Relaxed structures from a DFT study of H2S adsorbed on β-Si3N4(0001) with 6.0 F and 6.0 NH per nm²

They can include metastable forms and reference structures, such as a clean host or a free molecule. Learned potentials proposed many of the starting structures, and made any amorphous part.

A slab (F9H29N60SSi45), relaxed in r2SCAN+rVV10 with the first 60 atoms held:
144
Lattice="13.1581 0 0 -6.5791 11.3953 0 0 0 25" pbc="T T F"
H 10.907 0.976 5
H 6.859 1.361 5
H 1.971 1.461 5
H 4.328 4.775 5
H 0.28 5.159 5
H 8.55 5.26 5
H -2.251 8.573 5
H 6.859 8.957 5
H 1.971 9.058 5
H 4.546 1.866 5.36
H -0.657 2.727 5.36
H 9.268 3.005 5.359
H -2.033 5.664 5.36
H 5.922 6.525 5.36
H 2.689 6.803 5.359
H 4.546 9.463 5.36
H -0.657 10.323 5.36
H -3.89 10.602 5.359
N 8.772 0 6.197
Si 10.487 0.212 6.197
Si 7.731 1.379 6.197
Si 1.52 2.207 6.197
N -0.203 2.392 6.197
N 4.609 2.426 6.197
N 8.752 2.779 6.197
N 2.193 3.798 6.197
Si 3.908 4.011 6.197
Si 1.152 5.177 6.197
Si 8.099 6.006 6.197
N -1.97 6.225 6.197
N 6.376 6.191 6.197
N 2.173 6.577 6.197
N -4.386 7.597 6.197
Si -2.672 7.809 6.197
Si 7.731 8.975 6.197
Si 1.52 9.804 6.197
N -0.203 9.989 6.197
N 4.609 10.023 6.197
N -4.406 10.375 6.197
N 4.386 0 7.649
N 10.985 1.02 7.649
N 1.97 1.372 7.649
N 6.782 1.406 7.649
Si 5.059 1.591 7.649
Si -1.152 2.42 7.649
Si 9.251 3.586 7.649
N -2.193 3.799 7.649
N 4.406 4.818 7.649
N 0.203 5.205 7.649
N 8.549 5.171 7.649
Si -1.52 5.389 7.649
Si 5.427 6.218 7.649
Si 2.672 7.384 7.649
N 4.386 7.597 7.649
N -2.173 8.617 7.649
N 1.97 8.969 7.649
N 6.782 9.003 7.649
Si 5.059 9.188 7.649
Si -1.152 10.017 7.649
Si -3.908 11.183 7.649
N 8.771 0 9.105
Si 10.487 0.201 9.092
Si 7.738 1.386 9.093
Si 1.51 2.21 9.093
N -0.219 2.387 9.103
N 4.622 2.416 9.103
N 8.755 2.794 9.103
N 2.194 3.798 9.105
Si 3.911 3.999 9.093
Si 1.161 5.184 9.092
Si 8.088 6.011 9.092
N -1.958 6.215 9.103
N 6.36 6.186 9.105
N 2.178 6.592 9.105
N -4.386 7.598 9.105
Si -2.669 7.8 9.093
Si 7.739 8.984 9.093
Si 1.508 9.807 9.093
N -0.219 9.983 9.104
N 4.621 10.012 9.105
N -4.404 10.392 9.103
N 10.948 1.027 10.536
N 1.988 1.396 10.539
N 6.793 1.378 10.539
N 4.376 4.819 10.541
N 0.215 5.17 10.536
N 8.573 5.198 10.536
N -2.205 8.622 10.538
N 1.989 8.995 10.539
N 6.795 8.976 10.54
Si 5.075 1.587 10.569
Si -1.166 2.406 10.567
Si 9.245 3.605 10.567
Si -1.501 5.386 10.567
Si 5.416 6.203 10.573
Si 2.664 7.402 10.572
Si 5.077 9.186 10.572
Si -1.162 10.003 10.571
Si -3.913 11.199 10.569
N 4.386 -0.001 10.663
N -2.193 3.799 10.665
N 4.386 7.597 10.674
N -0.149 2.358 11.943
N 4.597 2.483 11.948
N 8.696 2.747 11.942
N 6.438 6.152 11.947
N -1.969 6.291 11.943
N 2.109 6.541 11.946
N -0.147 9.961 11.948
N 4.61 10.097 11.946
N -4.455 10.339 11.948
Si 10.462 0.231 11.981
Si 7.73 1.359 11.982
Si 1.536 2.217 11.981
Si 3.884 4.018 11.983
Si 1.148 5.148 11.981
Si 8.125 6.017 11.981
Si -2.691 7.82 11.981
Si 7.734 8.952 11.983
Si 1.539 9.818 11.984
N 8.77 0.003 12.135
N 2.191 3.796 12.135
N -4.385 7.597 12.134
H 4.534 1.909 12.783
H -0.617 2.591 12.809
H 9.132 3.035 12.809
H -1.936 5.77 12.81
H 5.972 6.394 12.813
H 2.543 6.83 12.813
H 4.628 9.572 12.811
H -0.613 10.261 12.798
H -3.947 10.591 12.79
F 10.924 1.072 13.255
F 2.014 1.405 13.267
F 6.79 1.36 13.268
F 4.345 4.858 13.259
F 0.189 5.127 13.255
F 8.623 5.198 13.256
F -2.231 8.642 13.267
F 6.775 8.93 13.258
F 2.045 8.998 13.254
S -1.984 11.302 14.898
H 4.463 1.199 15.236
H -3.241 11.018 15.275

A slab (F9H29N60SSi45), relaxed in r2SCAN+rVV10 with the first 60 atoms held:
144
Lattice="13.1581 0 0 -6.5791 11.3953 0 0 0 25" pbc="T T F"
H 10.907 0.976 5
H 6.859 1.361 5
H 1.971 1.461 5
H 4.328 4.775 5
H 0.28 5.159 5
H 8.55 5.26 5
H -2.251 8.573 5
H 6.859 8.957 5
H 1.971 9.058 5
H 4.546 1.866 5.36
H -0.657 2.727 5.36
H 9.268 3.005 5.359
H -2.033 5.664 5.36
H 5.922 6.525 5.36
H 2.689 6.803 5.359
H 4.546 9.463 5.36
H -0.657 10.323 5.36
H -3.89 10.602 5.359
N 8.772 0 6.197
Si 10.487 0.212 6.197
Si 7.731 1.379 6.197
Si 1.52 2.207 6.197
N -0.203 2.392 6.197
N 4.609 2.426 6.197
N 8.752 2.779 6.197
N 2.193 3.798 6.197
Si 3.908 4.011 6.197
Si 1.152 5.177 6.197
Si 8.099 6.006 6.197
N -1.97 6.225 6.197
N 6.376 6.191 6.197
N 2.173 6.577 6.197
N -4.386 7.597 6.197
Si -2.672 7.809 6.197
Si 7.731 8.975 6.197
Si 1.52 9.804 6.197
N -0.203 9.989 6.197
N 4.609 10.023 6.197
N -4.406 10.375 6.197
N 4.386 0 7.649
N 10.985 1.02 7.649
N 1.97 1.372 7.649
N 6.782 1.406 7.649
Si 5.059 1.591 7.649
Si -1.152 2.42 7.649
Si 9.251 3.586 7.649
N -2.193 3.799 7.649
N 4.406 4.818 7.649
N 0.203 5.205 7.649
N 8.549 5.171 7.649
Si -1.52 5.389 7.649
Si 5.427 6.218 7.649
Si 2.672 7.384 7.649
N 4.386 7.597 7.649
N -2.173 8.617 7.649
N 1.97 8.969 7.649
N 6.782 9.003 7.649
Si 5.059 9.188 7.649
Si -1.152 10.017 7.649
Si -3.908 11.183 7.649
N 8.771 -0.001 9.105
Si 10.488 0.201 9.092
Si 7.738 1.385 9.093
Si 1.51 2.21 9.093
N -0.219 2.386 9.103
N 4.622 2.416 9.103
N 8.755 2.794 9.103
N 2.193 3.798 9.105
Si 3.91 3.999 9.093
Si 1.161 5.184 9.092
Si 8.088 6.011 9.092
N -1.958 6.214 9.103
N 6.36 6.186 9.105
N 2.177 6.593 9.105
N -4.386 7.598 9.105
Si -2.669 7.799 9.093
Si 7.739 8.984 9.093
Si 1.508 9.807 9.093
N -0.219 9.983 9.103
N 4.621 10.012 9.105
N -4.403 10.392 9.103
N 10.949 1.027 10.536
N 1.988 1.395 10.539
N 6.793 1.376 10.538
N 4.373 4.822 10.539
N 0.215 5.17 10.536
N 8.573 5.198 10.536
N -2.203 8.621 10.539
N 1.987 8.994 10.54
N 6.796 8.978 10.541
Si 5.076 1.589 10.571
Si -1.166 2.406 10.567
Si 9.244 3.604 10.567
Si -1.501 5.385 10.567
Si 5.416 6.203 10.572
Si 2.664 7.401 10.572
Si 5.078 9.186 10.573
Si -1.163 10.004 10.569
Si -3.912 11.199 10.569
N 4.386 0 10.663
N -2.194 3.798 10.665
N 4.386 7.597 10.674
N -0.149 2.36 11.942
N 4.604 2.49 11.948
N 8.693 2.747 11.943
N 6.439 6.153 11.946
N -1.968 6.289 11.943
N 2.109 6.541 11.946
N -0.148 9.964 11.948
N 4.611 10.096 11.947
N -4.449 10.336 11.948
Si 10.463 0.23 11.981
Si 7.73 1.356 11.981
Si 1.536 2.217 11.982
Si 3.885 4.021 11.984
Si 1.148 5.147 11.981
Si 8.125 6.017 11.981
Si -2.689 7.819 11.981
Si 7.736 8.952 11.983
Si 1.538 9.818 11.983
N 8.771 0.001 12.134
N 2.192 3.795 12.135
N -4.383 7.596 12.136
H 4.581 1.936 12.799
H -0.616 2.594 12.809
H 9.129 3.035 12.81
H -1.939 5.766 12.809
H 5.971 6.387 12.813
H 2.555 6.819 12.811
H 4.634 9.572 12.813
H -0.62 10.275 12.791
H -3.916 10.565 12.781
F 10.924 1.07 13.256
F 6.788 1.344 13.266
F 2.004 1.403 13.269
F 4.343 4.869 13.254
F 0.189 5.127 13.255
F 8.623 5.197 13.255
F -2.224 8.638 13.267
F 6.778 8.931 13.259
F 2.036 8.999 13.259
S 4.333 0.234 14.895
H -3.321 10.897 15.223
H -1.399 10.672 15.302

A slab (F9H29N60SSi45), relaxed in r2SCAN+rVV10 with the first 60 atoms held:
144
Lattice="13.1581 0 0 -6.5791 11.3953 0 0 0 25" pbc="T T F"
H 10.907 0.976 5
H 6.859 1.361 5
H 1.971 1.461 5
H 4.328 4.775 5
H 0.28 5.159 5
H 8.55 5.26 5
H -2.251 8.573 5
H 6.859 8.957 5
H 1.971 9.058 5
H 4.546 1.866 5.36
H -0.657 2.727 5.36
H 9.268 3.005 5.359
H -2.033 5.664 5.36
H 5.922 6.525 5.36
H 2.689 6.803 5.359
H 4.546 9.463 5.36
H -0.657 10.323 5.36
H -3.89 10.602 5.359
N 8.772 0 6.197
Si 10.487 0.212 6.197
Si 7.731 1.379 6.197
Si 1.52 2.207 6.197
N -0.203 2.392 6.197
N 4.609 2.426 6.197
N 8.752 2.779 6.197
N 2.193 3.798 6.197
Si 3.908 4.011 6.197
Si 1.152 5.177 6.197
Si 8.099 6.006 6.197
N -1.97 6.225 6.197
N 6.376 6.191 6.197
N 2.173 6.577 6.197
N -4.386 7.597 6.197
Si -2.672 7.809 6.197
Si 7.731 8.975 6.197
Si 1.52 9.804 6.197
N -0.203 9.989 6.197
N 4.609 10.023 6.197
N -4.406 10.375 6.197
N 4.386 0 7.649
N 10.985 1.02 7.649
N 1.97 1.372 7.649
N 6.782 1.406 7.649
Si 5.059 1.591 7.649
Si -1.152 2.42 7.649
Si 9.251 3.586 7.649
N -2.193 3.799 7.649
N 4.406 4.818 7.649
N 0.203 5.205 7.649
N 8.549 5.171 7.649
Si -1.52 5.389 7.649
Si 5.427 6.218 7.649
Si 2.672 7.384 7.649
N 4.386 7.597 7.649
N -2.173 8.617 7.649
N 1.97 8.969 7.649
N 6.782 9.003 7.649
Si 5.059 9.188 7.649
Si -1.152 10.017 7.649
Si -3.908 11.183 7.649
N 8.771 0 9.105
Si 10.488 0.202 9.092
Si 7.738 1.385 9.093
Si 1.51 2.21 9.093
N -0.218 2.386 9.104
N 4.621 2.416 9.104
N 8.756 2.793 9.103
N 2.193 3.798 9.104
Si 3.909 4 9.092
Si 1.16 5.184 9.092
Si 8.089 6.01 9.092
N -1.958 6.215 9.103
N 6.36 6.185 9.104
N 2.177 6.593 9.104
N -4.386 7.597 9.104
Si -2.67 7.8 9.092
Si 7.738 8.983 9.092
Si 1.508 9.807 9.093
N -0.22 9.983 9.105
N 4.621 10.013 9.104
N -4.404 10.391 9.104
N 10.949 1.028 10.537
N 1.994 1.398 10.537
N 6.793 1.375 10.538
N 4.37 4.825 10.537
N 0.215 5.172 10.536
N 8.574 5.196 10.534
N -2.209 8.624 10.538
N 1.995 8.996 10.538
N 6.792 8.97 10.537
Si 5.076 1.588 10.571
Si -1.162 2.405 10.57
Si 9.248 3.603 10.566
Si -1.501 5.387 10.568
Si 5.416 6.203 10.571
Si 2.665 7.401 10.571
Si 5.076 9.186 10.571
Si -1.162 10.003 10.575
Si -3.914 11.198 10.571
N 4.385 0 10.67
N -2.19 3.798 10.668
N 4.386 7.596 10.674
N -0.141 2.353 11.945
N 4.609 2.497 11.947
N 8.699 2.744 11.94
N 6.437 6.147 11.945
N -1.97 6.293 11.943
N 2.109 6.543 11.946
N -0.145 9.953 11.947
N 4.61 10.097 11.945
N -4.468 10.338 11.946
Si 10.462 0.23 11.982
Si 7.73 1.358 11.981
Si 1.546 2.217 11.982
Si 3.885 4.026 11.982
Si 1.148 5.149 11.981
Si 8.124 6.014 11.979
Si -2.696 7.822 11.979
Si 7.727 8.947 11.981
Si 1.538 9.817 11.981
N 8.769 0.002 12.141
N 2.192 3.798 12.134
N 8.77 7.594 12.131
H 4.628 1.969 12.811
H -0.608 2.589 12.812
H 9.131 3.036 12.808
H -1.95 5.767 12.807
H 5.972 6.385 12.812
H 2.564 6.816 12.808
H 4.64 9.574 12.812
H -0.587 10.206 12.83
H -4.014 10.613 12.809
F 10.924 1.069 13.257
F 2.043 1.398 13.256
F 6.784 1.373 13.262
F 4.343 4.871 13.255
F 0.19 5.13 13.256
F 8.624 5.195 13.253
F -2.239 8.646 13.263
F 6.767 8.923 13.254
F 2.041 8.999 13.259
H -0.244 9.124 15.34
S -0.57 10.425 15.399
H 0.717 10.805 15.365
